Relaxed structures: Fm-3m NbC(100) on P63/mmc AuSn(10-11)

3 cells of NbC(100) on 1 of AuSn(10-11), with [001] along [1-210]; the film is strained by +0.2% and −3.1% in the plane and +0.5% along its normal. The learned potential PET-MAD placed the film on the substrate, for up to three pairs of terminations. DFT then relaxed up to 6 Å on each side of the interface, with the rest of the substrate held and the rest of the film rigid, and the same atoms of each slab alone.

The interface (8 Au, 18 C, 18 Nb and 8 Sn atoms), relaxed in r2SCAN+rVV10:
52
Lattice="4.3343 0 0 -2.1671 6.7296 0 0 0 38.4" pbc="T T F"
Sn 2.171 1.294 7.097
Au 0.009 3.176 7.405
Sn 2.177 4.809 7.475
Au 0.001 0.571 8.822
Sn 0.002 3.061 10.203
Au 2.168 4.897 10.386
Sn 2.17 0.035 10.596
Au 2.167 2.542 11.97
Sn 2.168 5.1 13.272
Au 2.174 0.222 13.535
Sn 0.007 2.041 13.736
Au -0.012 4.559 15.026
Sn 2.158 0.454 16.331
Au -0.015 2.318 16.714
Sn 2.154 4.027 16.835
Au 2.156 6.538 17.877
C 2.165 2.21 19.912
C 0 4.457 19.926
Nb -0.001 2.249 20.014
Nb 2.167 4.428 20.033
C 2.168 6.706 20.019
Nb -0.001 6.7 20.059
C 0.001 2.211 22.163
Nb 2.168 2.226 22.221
Nb 0 4.429 22.226
C 2.167 4.463 22.181
C 0.001 6.695 22.179
Nb 2.168 6.716 22.227
Nb 0.002 2.212 24.424
Nb 2.168 4.46 24.425
Nb 0.001 6.699 24.429
C 2.168 2.212 24.487
C 0.001 4.459 24.486
C 2.168 6.699 24.477
C 0.002 2.213 26.719
Nb 2.169 2.213 26.719
Nb 0.002 4.457 26.719
C 2.169 4.457 26.719
C 0.002 6.7 26.719
Nb 2.169 6.7 26.719
Nb 0 2.214 28.92
Nb 2.167 4.457 28.92
Nb 0 6.7 28.92
C 2.167 2.215 28.978
C 0 4.458 28.978
C 2.167 6.701 28.978
Nb 2.168 2.216 31.058
Nb 0.001 4.459 31.058
Nb 2.168 6.703 31.058
C 0.002 2.215 31.288
C 2.169 4.458 31.288
C 0.002 6.701 31.288

The strained slab of Fm-3m NbC(100) alone (18 C and 18 Nb atoms), relaxed in r2SCAN+rVV10:
36
Lattice="4.3343 0 0 -2.1671 6.7296 0 0 0 25.6" pbc="T T F"
C 2.189 2.209 7.115
C 0.022 4.453 7.115
C -2.145 6.696 7.115
Nb 0.022 2.21 7.305
Nb 2.189 4.453 7.305
Nb 0.022 6.697 7.305
C 0.022 2.21 9.395
C 2.189 4.453 9.395
C 0.022 6.696 9.395
Nb 2.189 2.21 9.454
Nb 0.022 4.453 9.454
Nb -2.145 6.696 9.454
Nb 0.022 2.21 11.64
Nb 2.189 4.453 11.64
Nb 0.022 6.696 11.64
C 2.189 2.209 11.698
C 0.022 4.453 11.698
C -2.145 6.696 11.698
C 0.022 2.21 13.936
Nb 2.189 2.21 13.936
Nb 0.022 4.453 13.936
C 2.189 4.453 13.936
Nb -2.145 6.696 13.936
C 0.022 6.696 13.936
Nb 0.02 2.21 16.137
Nb 2.187 4.453 16.137
Nb 0.02 6.697 16.137
C 2.187 2.211 16.195
C 0.02 4.454 16.195
C -2.147 6.697 16.195
Nb 2.188 2.212 18.274
Nb 0.021 4.456 18.274
Nb -2.146 6.699 18.274
C 0.022 2.211 18.504
C 2.189 4.454 18.504
C 0.022 6.697 18.504

The interface (8 Au, 18 C, 18 Nb and 8 Sn atoms), relaxed in r2SCAN+rVV10:
52
Lattice="4.3343 0 0 -2.1671 6.7296 0 0 0 38.4" pbc="T T F"
Au -0.002 5.425 7.111
Sn 2.167 1.193 7.905
Au 0 2.871 8.219
Sn 2.166 4.655 8.555
Au -0.004 0.54 9.808
Sn 0.001 3.048 11.135
Au 2.167 4.888 11.353
Sn 2.166 0.018 11.585
Au 2.167 2.542 12.909
Sn 2.166 5.075 14.216
Au 2.171 0.165 14.443
Sn 0.004 2.016 14.721
Au -0.002 4.549 16.046
Sn 2.175 0.289 17.455
Au 0.003 1.974 17.585
Sn 2.171 4.032 17.616
C 2.205 4.746 19.908
C 2.204 0.26 19.981
C 0.038 2.511 20.048
Nb 0.035 0.288 20.164
Nb 2.209 2.493 20.2
Nb 0.039 4.744 20.215
Nb 2.205 0.249 22.338
C 0.037 0.266 22.306
C 2.207 2.513 22.326
C 0.04 4.738 22.304
Nb 2.207 4.774 22.343
Nb 0.039 2.488 22.357
Nb 0.038 0.265 24.537
Nb 2.206 2.502 24.537
Nb 0.039 4.754 24.535
C 2.207 0.263 24.596
C 0.039 2.508 24.6
C 2.206 4.752 24.581
C 0.039 0.264 26.835
Nb 2.206 0.264 26.835
Nb 0.039 2.507 26.835
C 2.206 2.507 26.835
C 0.039 4.751 26.835
Nb 2.206 4.751 26.835
Nb 0.037 0.265 29.036
Nb 2.204 2.508 29.036
Nb 0.037 4.751 29.036
C 2.204 0.266 29.094
C 0.036 2.509 29.094
C 2.204 4.752 29.094
Nb 2.205 0.267 31.174
Nb 0.038 2.51 31.174
Nb 2.205 4.753 31.174
C 0.039 0.266 31.403
C 2.206 2.509 31.403
C 0.039 4.752 31.403
